Relaxed structures from a DFT study of the reaction H* + H* → H2(g) (recombinative desorption) at neighbouring atoms of two dimers in one row (Si-H and Si-H) on otherwise clean Si0.5Ge0.5(001)-2×1, strained to the lattice of Si (−2.0%)

They can include metastable forms and reference structures, such as a clean host or a free molecule. Learned potentials proposed many of the starting structures, and made any amorphous part.

A slab (Ge56H34Si56), relaxed in r2SCAN+rVV10 with the first 64 atoms held:
146
Lattice="15.3748 0 0 0 15.3748 0 0 0 22.5" pbc="T T F"
H 1.922 0.803 6.033
H 5.766 0.766 6
H 9.609 0.803 6.033
H 13.453 0.766 6
H 1.922 3.04 6.033
H 9.609 3.04 6.033
H 5.766 3.078 6
H 13.453 3.078 6
H 1.922 4.647 6.033
H 5.766 4.647 6.033
H 9.609 4.61 6
H 13.453 4.61 6
H 1.922 6.884 6.033
H 5.766 6.884 6.033
H 9.609 6.921 6
H 13.453 6.921 6
H 1.922 8.453 6
H 5.766 8.453 6
H 9.609 8.453 6
H 13.453 8.491 6.033
H 13.453 10.728 6.033
H 1.922 10.765 6
H 5.766 10.765 6
H 9.609 10.765 6
H 1.922 12.335 6.033
H 5.766 12.335 6.033
H 9.609 12.297 6
H 13.453 12.335 6.033
H 1.922 14.571 6.033
H 5.766 14.571 6.033
H 9.609 14.609 6
H 13.453 14.571 6.033
Si 1.922 1.922 7.018
Ge 5.766 1.922 7.018
Si 9.609 1.922 7.018
Ge 13.453 1.922 7.018
Si 1.922 5.766 7.018
Si 5.766 5.766 7.018
Ge 9.609 5.766 7.018
Ge 13.453 5.766 7.018
Ge 1.922 9.609 7.018
Ge 5.766 9.609 7.018
Ge 9.609 9.609 7.018
Si 13.453 9.609 7.018
Si 1.922 13.453 7.018
Si 5.766 13.453 7.018
Ge 9.609 13.453 7.018
Si 13.453 13.453 7.018
Si 0 1.922 8.424
Ge 3.844 1.922 8.424
Si 7.687 1.922 8.424
Ge 11.531 1.922 8.424
Ge 0 5.766 8.424
Si 3.844 5.766 8.424
Ge 7.687 5.766 8.424
Ge 11.531 5.766 8.424
Ge 0 9.609 8.424
Si 3.844 9.609 8.424
Si 7.687 9.609 8.424
Si 11.531 9.609 8.424
Ge 0 13.453 8.424
Ge 3.844 13.453 8.424
Si 7.687 13.453 8.424
Si 11.531 13.453 8.424
Si 7.668 0 9.792
Si 15.316 0.027 9.815
Ge 7.677 3.823 9.839
Si 11.606 3.848 9.83
Ge 15.34 3.812 9.837
Si 3.891 3.865 9.781
Ge 3.829 7.688 9.817
Ge 7.659 7.714 9.849
Ge 11.538 7.718 9.842
Si 15.345 7.685 9.822
Ge 3.883 11.504 9.835
Si 7.698 11.526 9.776
Si 11.558 11.53 9.78
Si 15.372 11.535 9.812
Ge 11.544 15.346 9.861
Ge 3.834 15.372 9.874
Si 1.847 0.024 11.146
Ge 1.981 3.81 11.143
Si 1.87 7.717 11.139
Si 1.911 11.513 11.117
Si 9.625 11.545 11.09
Ge 9.674 3.819 11.18
Si 9.6 7.764 11.18
Si 9.559 15.352 11.157
Ge 5.74 3.826 11.306
Si 13.454 3.807 11.296
Ge 5.731 7.708 11.343
Ge 13.471 7.711 11.316
Ge 5.834 11.53 11.299
Ge 13.475 11.553 11.262
Ge 5.788 15.347 11.32
Si 13.462 15.37 11.3
Si 1.92 1.892 12.521
Si 9.596 1.875 12.524
Ge 1.918 5.787 12.528
Ge 9.628 5.835 12.547
Si 1.901 9.628 12.464
Si 9.58 9.667 12.489
Ge 1.904 13.446 12.499
Si 9.569 13.427 12.465
Si 13.438 1.908 12.688
Si 13.493 9.645 12.721
Si 13.473 13.476 12.714
Ge 5.71 1.906 12.806
Ge 13.517 5.722 12.754
Ge 5.719 5.752 12.789
Ge 5.752 9.629 12.827
Ge 5.813 13.43 12.837
Ge 0.038 1.859 14.04
Si 0.096 9.547 13.992
Si 3.668 9.703 14.031
Si 7.821 9.693 14.043
Ge 11.475 9.789 13.996
Ge 11.448 13.256 13.986
Ge 7.771 1.734 14.115
Si 3.681 1.983 14.079
Ge 11.464 1.99 14.057
Ge 7.74 5.803 14.136
Si 0.102 5.906 14.117
Si 3.749 13.266 14.079
Si 7.877 13.453 14.074
Si 0.034 13.567 14.067
Ge 11.527 5.547 14.152
Ge 3.747 5.629 14.223
Si 0.955 3.881 14.845
Si 2.789 7.697 14.809
Si 0.939 11.566 14.778
Ge 10.781 7.686 14.89
Ge 2.851 15.294 14.883
Ge 10.525 15.295 14.859
Ge 8.745 3.772 14.981
Si 8.386 7.784 15.27
Si 8.473 11.551 15.307
Si 0.561 7.766 15.514
Si 8.248 15.25 15.587
Si 11.048 3.75 15.675
Ge 3.209 11.481 15.662
Ge 10.961 11.524 15.724
Ge 0.47 15.364 15.689
Ge 3.21 3.73 15.751
H 7.751 11.538 16.617
H 8.032 7.811 16.717

A slab (Ge56H34Si56), relaxed in r2SCAN+rVV10 with the first 64 atoms held:
146
Lattice="15.3748 0 0 0 15.3748 0 0 0 22.5" pbc="T T F"
H 1.922 0.803 6.033
H 5.766 0.766 6
H 9.609 0.803 6.033
H 13.453 0.766 6
H 1.922 3.04 6.033
H 9.609 3.04 6.033
H 5.766 3.078 6
H 13.453 3.078 6
H 1.922 4.647 6.033
H 5.766 4.647 6.033
H 9.609 4.61 6
H 13.453 4.61 6
H 1.922 6.884 6.033
H 5.766 6.884 6.033
H 9.609 6.921 6
H 13.453 6.921 6
H 1.922 8.453 6
H 5.766 8.453 6
H 9.609 8.453 6
H 13.453 8.491 6.033
H 13.453 10.728 6.033
H 1.922 10.765 6
H 5.766 10.765 6
H 9.609 10.765 6
H 1.922 12.335 6.033
H 5.766 12.335 6.033
H 9.609 12.297 6
H 13.453 12.335 6.033
H 1.922 14.571 6.033
H 5.766 14.571 6.033
H 9.609 14.609 6
H 13.453 14.571 6.033
Si 1.922 1.922 7.018
Ge 5.766 1.922 7.018
Si 9.609 1.922 7.018
Ge 13.453 1.922 7.018
Si 1.922 5.766 7.018
Si 5.766 5.766 7.018
Ge 9.609 5.766 7.018
Ge 13.453 5.766 7.018
Ge 1.922 9.609 7.018
Ge 5.766 9.609 7.018
Ge 9.609 9.609 7.018
Si 13.453 9.609 7.018
Si 1.922 13.453 7.018
Si 5.766 13.453 7.018
Ge 9.609 13.453 7.018
Si 13.453 13.453 7.018
Si 0 1.922 8.424
Ge 3.844 1.922 8.424
Si 7.687 1.922 8.424
Ge 11.531 1.922 8.424
Ge 0 5.766 8.424
Si 3.844 5.766 8.424
Ge 7.687 5.766 8.424
Ge 11.531 5.766 8.424
Ge 0 9.609 8.424
Si 3.844 9.609 8.424
Si 7.687 9.609 8.424
Si 11.531 9.609 8.424
Ge 0 13.453 8.424
Ge 3.844 13.453 8.424
Si 7.687 13.453 8.424
Si 11.531 13.453 8.424
Si 7.689 0.002 9.775
Si 15.348 0.031 9.797
Ge 7.626 3.817 9.844
Si 11.555 3.839 9.833
Ge 15.284 3.813 9.841
Si 3.852 3.87 9.79
Si 0.022 7.685 9.817
Ge 3.887 7.688 9.814
Ge 3.842 11.501 9.836
Si 7.674 11.527 9.787
Si 11.53 11.529 9.774
Si 15.337 11.53 9.82
Ge 3.863 0.004 9.859
Ge 7.718 7.718 9.861
Ge 11.585 7.72 9.854
Ge 11.578 15.344 9.862
Si 1.882 0.035 11.119
Ge 1.92 3.815 11.142
Si 1.934 7.718 11.126
Si 1.869 11.508 11.132
Si 9.605 11.508 11.1
Si 9.581 15.365 11.138
Ge 9.612 3.808 11.18
Si 9.665 7.721 11.216
Ge 5.823 0.014 11.293
Si 13.518 0.007 11.288
Si 13.391 3.82 11.307
Ge 5.688 3.864 11.331
Ge 5.79 7.688 11.346
Ge 13.544 7.689 11.315
Ge 5.787 11.512 11.302
Ge 13.42 11.533 11.27
Si 9.582 13.426 12.427
Si 1.921 1.886 12.509
Si 9.587 1.855 12.535
Ge 1.919 5.797 12.516
Si 1.905 9.614 12.475
Si 9.597 9.658 12.53
Ge 1.894 13.47 12.47
Ge 9.609 5.776 12.571
Si 13.429 1.91 12.685
Si 13.502 9.616 12.729
Si 13.502 13.48 12.684
Ge 5.707 1.923 12.803
Ge 13.482 5.724 12.787
Ge 5.757 9.61 12.835
Ge 5.732 13.46 12.771
Ge 5.806 5.774 12.854
Ge 11.471 13.631 13.944
Ge 0.037 2.048 14.026
Si 0.102 9.706 14.008
Si 0.051 13.289 14.034
Si 7.794 13.435 13.98
Si 3.673 1.779 14.071
Ge 11.457 1.829 14.051
Ge 7.752 2.049 14.15
Si 0.109 5.644 14.112
Ge 11.515 9.385 14.052
Si 3.676 9.498 14.05
Si 7.819 9.585 14.065
Si 3.708 13.616 14.074
Ge 7.833 5.754 14.214
Ge 3.758 5.94 14.17
Ge 11.487 5.889 14.189
Si 8.717 0.02 14.823
Si 0.958 7.692 14.802
Ge 10.78 11.515 14.814
Ge 2.811 11.559 14.837
Ge 2.814 3.842 14.908
Si 10.552 3.853 14.851
Ge 0.909 15.33 14.898
Si 8.387 11.543 15.215
Si 8.468 7.747 15.367
Si 0.51 11.498 15.52
Si 0.516 3.844 15.599
Si 3.154 7.786 15.606
Ge 3.287 0.003 15.718
Ge 10.995 15.359 15.694
Ge 8.31 3.854 15.787
Ge 10.949 7.713 15.797
H 7.77 7.823 16.686
H 8.031 11.6 16.661

A slab (Ge56H34Si56), relaxed in r2SCAN+rVV10 with the first 64 atoms held:
146
Lattice="15.3748 0 0 0 15.3748 0 0 0 25" pbc="T T F"
H 1.922 0.803 6.033
H 5.766 0.766 6
H 9.609 0.803 6.033
H 13.453 0.766 6
H 1.922 3.04 6.033
H 9.609 3.04 6.033
H 5.766 3.078 6
H 13.453 3.078 6
H 1.922 4.647 6.033
H 5.766 4.647 6.033
H 9.609 4.61 6
H 13.453 4.61 6
H 1.922 6.884 6.033
H 5.766 6.884 6.033
H 9.609 6.921 6
H 13.453 6.921 6
H 1.922 8.453 6
H 5.766 8.453 6
H 9.609 8.453 6
H 13.453 8.491 6.033
H 13.453 10.728 6.033
H 1.922 10.765 6
H 5.766 10.765 6
H 9.609 10.765 6
H 1.922 12.335 6.033
H 5.766 12.335 6.033
H 9.609 12.297 6
H 13.453 12.335 6.033
H 1.922 14.571 6.033
H 5.766 14.571 6.033
H 9.609 14.609 6
H 13.453 14.571 6.033
Si 1.922 1.922 7.018
Ge 5.766 1.922 7.018
Si 9.609 1.922 7.018
Ge 13.453 1.922 7.018
Si 1.922 5.766 7.018
Si 5.766 5.766 7.018
Ge 9.609 5.766 7.018
Ge 13.453 5.766 7.018
Ge 1.922 9.609 7.018
Ge 5.766 9.609 7.018
Ge 9.609 9.609 7.018
Si 13.453 9.609 7.018
Si 1.922 13.453 7.018
Si 5.766 13.453 7.018
Ge 9.609 13.453 7.018
Si 13.453 13.453 7.018
Si 0 1.922 8.424
Ge 3.844 1.922 8.424
Si 7.687 1.922 8.424
Ge 11.531 1.922 8.424
Ge 0 5.766 8.424
Si 3.844 5.766 8.424
Ge 7.687 5.766 8.424
Ge 11.531 5.766 8.424
Ge 0 9.609 8.424
Si 3.844 9.609 8.424
Si 7.687 9.609 8.424
Si 11.531 9.609 8.424
Ge 0 13.453 8.424
Ge 3.844 13.453 8.424
Si 7.687 13.453 8.424
Si 11.531 13.453 8.424
Si 7.667 -0.001 9.792
Si 15.316 0.027 9.815
Ge 7.677 3.823 9.84
Si 11.606 3.849 9.83
Ge 15.339 3.812 9.837
Si 3.891 3.865 9.781
Ge 3.829 7.688 9.816
Ge 7.658 7.714 9.849
Ge 11.538 7.718 9.842
Si 15.345 7.684 9.822
Ge 3.883 11.504 9.835
Si 7.698 11.527 9.776
Si 11.558 11.53 9.78
Si 15.372 11.535 9.812
Ge 11.544 15.346 9.861
Ge 3.834 15.372 9.874
Si 1.847 0.024 11.147
Ge 1.981 3.81 11.144
Si 1.869 7.717 11.138
Si 1.911 11.514 11.117
Si 9.625 11.547 11.091
Ge 9.675 3.819 11.181
Si 9.6 7.765 11.178
Si 9.559 15.353 11.157
Ge 5.74 3.825 11.306
Si 13.454 3.806 11.297
Ge 5.73 7.708 11.343
Ge 13.471 7.71 11.316
Ge 5.833 11.53 11.299
Ge 13.474 11.553 11.262
Ge 5.788 15.347 11.32
Si 13.462 15.369 11.3
Si 1.919 1.892 12.521
Si 9.596 1.876 12.524
Ge 1.917 5.788 12.528
Ge 9.626 5.837 12.547
Si 1.901 9.628 12.464
Si 9.58 9.669 12.487
Ge 1.904 13.446 12.5
Si 9.57 13.429 12.467
Si 13.438 1.906 12.688
Si 13.492 9.644 12.721
Si 13.474 13.475 12.714
Ge 5.71 1.905 12.805
Ge 13.516 5.721 12.755
Ge 5.717 5.751 12.789
Ge 5.751 9.629 12.827
Ge 5.813 13.429 12.837
Ge 0.038 1.858 14.04
Si 0.095 9.547 13.992
Si 3.667 9.702 14.031
Si 7.821 9.694 14.041
Ge 11.473 9.783 13.993
Ge 11.45 13.253 13.987
Ge 7.77 1.733 14.115
Si 3.681 1.982 14.079
Ge 11.463 1.983 14.055
Ge 7.738 5.803 14.136
Si 0.102 5.904 14.117
Si 3.75 13.264 14.079
Si 7.877 13.454 14.075
Si 0.035 13.567 14.067
Ge 11.526 5.543 14.154
Ge 3.746 5.628 14.223
Si 0.954 3.88 14.846
Si 2.789 7.696 14.81
Si 0.939 11.565 14.778
Ge 10.78 7.681 14.894
Ge 2.852 15.293 14.884
Ge 10.525 15.29 14.861
Ge 8.743 3.771 14.979
Si 8.384 7.785 15.269
Si 8.472 11.552 15.304
Si 0.56 7.766 15.514
Si 8.246 15.251 15.589
Si 11.045 3.743 15.669
Ge 3.208 11.48 15.662
Ge 10.961 11.52 15.722
Ge 0.471 15.364 15.69
Ge 3.21 3.728 15.751
H 7.753 11.537 16.615
H 8.023 7.812 16.714

A slab (Ge56H36Si56), relaxed in r2SCAN+rVV10 with the first 64 atoms held:
148
Lattice="15.3748 0 0 0 15.3748 0 0 0 25" pbc="T T F"
H 1.922 0.803 6.033
H 5.766 0.766 6
H 9.609 0.803 6.033
H 13.453 0.766 6
H 1.922 3.04 6.033
H 9.609 3.04 6.033
H 5.766 3.078 6
H 13.453 3.078 6
H 1.922 4.647 6.033
H 5.766 4.647 6.033
H 9.609 4.61 6
H 13.453 4.61 6
H 1.922 6.884 6.033
H 5.766 6.884 6.033
H 9.609 6.921 6
H 13.453 6.921 6
H 1.922 8.453 6
H 5.766 8.453 6
H 9.609 8.453 6
H 13.453 8.491 6.033
H 13.453 10.728 6.033
H 1.922 10.765 6
H 5.766 10.765 6
H 9.609 10.765 6
H 1.922 12.335 6.033
H 5.766 12.335 6.033
H 9.609 12.297 6
H 13.453 12.335 6.033
H 1.922 14.571 6.033
H 5.766 14.571 6.033
H 9.609 14.609 6
H 13.453 14.571 6.033
Si 1.922 1.922 7.018
Ge 5.766 1.922 7.018
Si 9.609 1.922 7.018
Ge 13.453 1.922 7.018
Si 1.922 5.766 7.018
Si 5.766 5.766 7.018
Ge 9.609 5.766 7.018
Ge 13.453 5.766 7.018
Ge 1.922 9.609 7.018
Ge 5.766 9.609 7.018
Ge 9.609 9.609 7.018
Si 13.453 9.609 7.018
Si 1.922 13.453 7.018
Si 5.766 13.453 7.018
Ge 9.609 13.453 7.018
Si 13.453 13.453 7.018
Si 0 1.922 8.424
Ge 3.844 1.922 8.424
Si 7.687 1.922 8.424
Ge 11.531 1.922 8.424
Ge 0 5.766 8.424
Si 3.844 5.766 8.424
Ge 7.687 5.766 8.424
Ge 11.531 5.766 8.424
Ge 0 9.609 8.424
Si 3.844 9.609 8.424
Si 7.687 9.609 8.424
Si 11.531 9.609 8.424
Ge 0 13.453 8.424
Ge 3.844 13.453 8.424
Si 7.687 13.453 8.424
Si 11.531 13.453 8.424
Si 7.668 0.001 9.79
Si 15.323 0.03 9.811
Ge 7.677 3.815 9.835
Si 11.6 3.846 9.832
Ge 15.329 3.815 9.845
Si 3.892 3.867 9.786
Ge 3.83 7.688 9.819
Ge 7.664 7.715 9.847
Ge 11.54 7.718 9.843
Si 15.346 7.685 9.823
Ge 3.881 11.503 9.835
Si 7.696 11.526 9.771
Si 11.553 11.53 9.778
Si 15.368 11.533 9.815
Ge 11.547 15.346 9.858
Ge 3.837 15.373 9.873
Si 1.851 0.028 11.146
Ge 1.978 3.815 11.143
Si 1.87 7.715 11.141
Si 1.908 11.512 11.119
Si 9.618 11.518 11.086
Ge 9.664 3.809 11.175
Si 9.6 7.731 11.178
Si 9.56 15.353 11.152
Si 13.47 0.014 11.291
Ge 5.747 3.836 11.311
Si 13.442 3.832 11.313
Ge 5.736 7.702 11.341
Ge 13.476 7.706 11.318
Ge 5.836 11.525 11.298
Ge 13.465 11.545 11.268
Ge 5.791 15.359 11.32
Si 9.555 13.416 12.434
Si 1.924 1.896 12.52
Si 9.597 1.865 12.528
Ge 1.92 5.788 12.538
Ge 9.661 5.796 12.531
Si 1.908 9.628 12.466
Si 9.605 9.644 12.477
Ge 1.908 13.448 12.495
Si 13.441 1.921 12.69
Si 13.499 9.638 12.731
Si 13.511 13.488 12.69
Ge 5.718 1.915 12.811
Ge 13.482 5.743 12.793
Ge 5.75 5.759 12.804
Ge 5.763 9.622 12.826
Ge 5.802 13.435 12.823
Ge 11.458 13.43 13.911
Ge 0.045 1.871 14.038
Si 0.105 9.546 13.999
Si 7.845 9.641 14.032
Ge 11.463 9.619 13.982
Si 3.678 9.7 14.03
Ge 7.783 1.769 14.125
Si 3.686 1.99 14.079
Ge 11.475 2.064 14.071
Ge 7.79 5.832 14.131
Si 0.094 5.916 14.122
Si 3.749 13.271 14.078
Si 7.867 13.495 14.058
Si 0.048 13.576 14.074
Ge 3.763 5.632 14.222
Ge 11.456 5.688 14.157
Si 0.957 3.896 14.846
Si 2.802 7.695 14.817
Si 0.948 11.567 14.776
Ge 10.499 0.028 14.893
Ge 2.857 15.302 14.884
Ge 8.779 3.802 14.991
Si 8.439 7.783 15.329
Ge 10.822 11.548 15.293
Si 8.392 11.558 15.261
Ge 10.869 7.713 15.351
Si 0.576 7.768 15.522
Si 8.218 15.271 15.601
Ge 0.476 0.004 15.691
Si 11.078 3.839 15.662
Ge 3.218 11.482 15.658
Ge 3.214 3.736 15.752
H 7.852 7.815 16.699
H 7.849 11.541 16.65
H 11.452 11.603 16.691
H 11.427 7.823 16.777

A slab (Ge56H34Si56), relaxed in r2SCAN+rVV10 with the first 64 atoms held:
146
Lattice="15.3748 0 0 0 15.3748 0 0 0 25" pbc="T T F"
H 1.922 0.803 6.033
H 5.766 0.766 6
H 9.609 0.803 6.033
H 13.453 0.766 6
H 1.922 3.04 6.033
H 9.609 3.04 6.033
H 5.766 3.078 6
H 13.453 3.078 6
H 1.922 4.647 6.033
H 5.766 4.647 6.033
H 9.609 4.61 6
H 13.453 4.61 6
H 1.922 6.884 6.033
H 5.766 6.884 6.033
H 9.609 6.921 6
H 13.453 6.921 6
H 1.922 8.453 6
H 5.766 8.453 6
H 9.609 8.453 6
H 13.453 8.491 6.033
H 13.453 10.728 6.033
H 1.922 10.765 6
H 5.766 10.765 6
H 9.609 10.765 6
H 1.922 12.335 6.033
H 5.766 12.335 6.033
H 9.609 12.297 6
H 13.453 12.335 6.033
H 1.922 14.571 6.033
H 5.766 14.571 6.033
H 9.609 14.609 6
H 13.453 14.571 6.033
Si 1.922 1.922 7.018
Ge 5.766 1.922 7.018
Si 9.609 1.922 7.018
Ge 13.453 1.922 7.018
Si 1.922 5.766 7.018
Si 5.766 5.766 7.018
Ge 9.609 5.766 7.018
Ge 13.453 5.766 7.018
Ge 1.922 9.609 7.018
Ge 5.766 9.609 7.018
Ge 9.609 9.609 7.018
Si 13.453 9.609 7.018
Si 1.922 13.453 7.018
Si 5.766 13.453 7.018
Ge 9.609 13.453 7.018
Si 13.453 13.453 7.018
Si 0 1.922 8.424
Ge 3.844 1.922 8.424
Si 7.687 1.922 8.424
Ge 11.531 1.922 8.424
Ge 0 5.766 8.424
Si 3.844 5.766 8.424
Ge 7.687 5.766 8.424
Ge 11.531 5.766 8.424
Ge 0 9.609 8.424
Si 3.844 9.609 8.424
Si 7.687 9.609 8.424
Si 11.531 9.609 8.424
Ge 0 13.453 8.424
Ge 3.844 13.453 8.424
Si 7.687 13.453 8.424
Si 11.531 13.453 8.424
Si 7.665 0.001 9.787
Si 15.323 0.03 9.809
Ge 7.673 3.816 9.833
Si 11.599 3.846 9.832
Ge 15.331 3.814 9.843
Si 3.891 3.866 9.784
Ge 3.832 7.687 9.818
Ge 11.539 7.719 9.846
Si 15.347 7.684 9.822
Ge 3.882 11.504 9.835
Si 7.698 11.526 9.776
Si 11.552 11.53 9.781
Si 15.369 11.533 9.814
Ge 7.669 7.716 9.854
Ge 11.546 15.346 9.857
Ge 3.835 15.373 9.872
Si 1.85 0.026 11.146
Ge 1.978 3.813 11.143
Si 1.872 7.713 11.139
Si 1.909 11.511 11.117
Si 9.621 11.523 11.098
Si 9.558 15.355 11.147
Ge 9.662 3.813 11.173
Si 9.608 7.743 11.195
Si 13.47 0.012 11.287
Ge 5.743 3.833 11.308
Si 13.443 3.827 11.308
Ge 5.735 7.7 11.342
Ge 13.478 7.703 11.317
Ge 5.834 11.526 11.299
Ge 13.466 11.544 11.266
Ge 5.788 15.36 11.316
Si 9.546 13.423 12.44
Si 1.922 1.894 12.52
Si 9.595 1.868 12.52
Ge 1.919 5.786 12.536
Ge 9.651 5.804 12.54
Si 1.906 9.626 12.463
Si 9.59 9.657 12.507
Ge 1.905 13.446 12.494
Si 13.441 1.918 12.685
Si 13.503 9.636 12.728
Si 13.512 13.487 12.684
Ge 5.717 1.914 12.809
Ge 13.486 5.736 12.787
Ge 5.746 5.754 12.802
Ge 5.754 9.621 12.825
Ge 5.798 13.438 12.822
Ge 11.465 13.409 13.91
Ge 0.042 1.869 14.037
Si 0.106 9.543 13.998
Si 7.821 9.644 14.049
Ge 11.485 9.598 14.001
Si 3.672 9.701 14.029
Ge 7.782 1.764 14.119
Si 3.686 1.991 14.079
Ge 11.471 2.046 14.058
Ge 7.777 5.831 14.138
Si 0.095 5.914 14.12
Si 3.745 13.273 14.076
Si 7.857 13.5 14.059
Si 0.045 13.575 14.071
Ge 3.76 5.632 14.22
Ge 11.469 5.658 14.156
Si 0.956 3.894 14.845
Si 2.797 7.694 14.813
Si 0.944 11.566 14.774
Ge 10.503 0.007 14.879
Ge 2.851 15.304 14.881
Ge 8.776 3.798 14.983
Ge 10.873 7.686 15.348
Si 8.432 7.782 15.329
Ge 10.824 11.537 15.311
Si 8.37 11.564 15.26
Si 0.571 7.766 15.522
Si 8.224 15.273 15.603
Ge 0.47 0.002 15.69
Si 11.075 3.812 15.654
Ge 3.214 11.484 15.657
Ge 3.212 3.737 15.751
H 7.825 11.559 16.648
H 7.851 7.806 16.701
